Relaxed crystal structures

YbAl2Si2 (P-3m1), relaxed in r2SCAN:
{"group": "P-3m1", "cell": {"a": 4.14, "c": 6.768}, "sites": [["Yb", "1a", 0, 0, 0], ["Al", "2d", "1/3", "2/3", 0.3641], ["Si", "2d", "1/3", "2/3", 0.7431]]}

Ba3Al2Si4 (P-3m1), relaxed in r2SCAN:
{"group": "P-3m1", "cell": {"a": 4.243, "c": 15.637}, "sites": [["Ba", "1b", 0, 0, 0.5], ["Ba", "2c", 0, 0, 0.1608], ["Al", "2d", "1/3", "2/3", 0.3322], ["Si", "2d", "1/3", "2/3", 0.6668], ["Si", "2d", "1/3", "2/3", 0.0178]]}

KBaAl2Si2 (P-3m1), relaxed in r2SCAN:
{"group": "P-3m1", "cell": {"a": 4.269, "c": 10.668}, "sites": [["Ba", "1a", 0, 0, 0], ["K", "1b", 0, 0, 0.5], ["Al", "2d", "1/3", "2/3", 0.2438], ["Si", "2d", "1/3", "2/3", 0.7578]]}

NaBaAl2Si2 (P-3m1), relaxed in r2SCAN:
{"group": "P-3m1", "cell": {"a": 4.243, "c": 9.831}, "sites": [["Ba", "1a", 0, 0, 0], ["Na", "1b", 0, 0, 0.5], ["Al", "2d", "1/3", "2/3", 0.2668], ["Si", "2d", "1/3", "2/3", 0.7369]]}

CsBaAl2Si2 (P-3m1), relaxed in r2SCAN:
{"group": "P-3m1", "cell": {"a": 4.283, "c": 11.449}, "sites": [["Ba", "1a", 0, 0, 0], ["Cs", "1b", 0, 0, 0.5], ["Al", "2d", "1/3", "2/3", 0.2278], ["Si", "2d", "1/3", "2/3", 0.7754]]}

LiBaAl2Si2 (P-3m1), relaxed in r2SCAN:
{"group": "P-3m1", "cell": {"a": 4.419, "c": 7.564}, "sites": [["Ba", "1a", 0, 0, 0], ["Li", "1b", 0, 0, 0.5], ["Al", "2d", "1/3", "2/3", 0.3603], ["Si", "2d", "1/3", "2/3", 0.7014]]}

KLaAl2Si2 (P-3m1), relaxed in r2SCAN:
{"group": "P-3m1", "cell": {"a": 4.223, "c": 9.996}, "sites": [["La", "1a", 0, 0, 0], ["K", "1b", 0, 0, 0.5], ["Al", "2d", "1/3", "2/3", 0.2252], ["Si", "2d", "1/3", "2/3", 0.7767]]}

KAlSi (P-3m1), relaxed in r2SCAN:
{"group": "P-3m1", "cell": {"a": 4.18, "c": 25.051}, "sites": [["K", "2d", "1/3", "2/3", 0.0958], ["K", "2d", "1/3", "2/3", 0.4046], ["Si", "2c", 0, 0, 0.1832], ["Al", "2d", "1/3", "2/3", 0.7861], ["Al", "2c", 0, 0, 0.2864], ["Si", "2d", "1/3", "2/3", 0.6829]]}

BaAl2Si2 (P-3m1), relaxed in r2SCAN:
{"group": "P-3m1", "cell": {"a": 4.24, "c": 7.793}, "sites": [["Ba", "1a", 0, 0, 0], ["Al", "2d", "1/3", "2/3", 0.3798], ["Si", "2d", "1/3", "2/3", 0.7115]]}
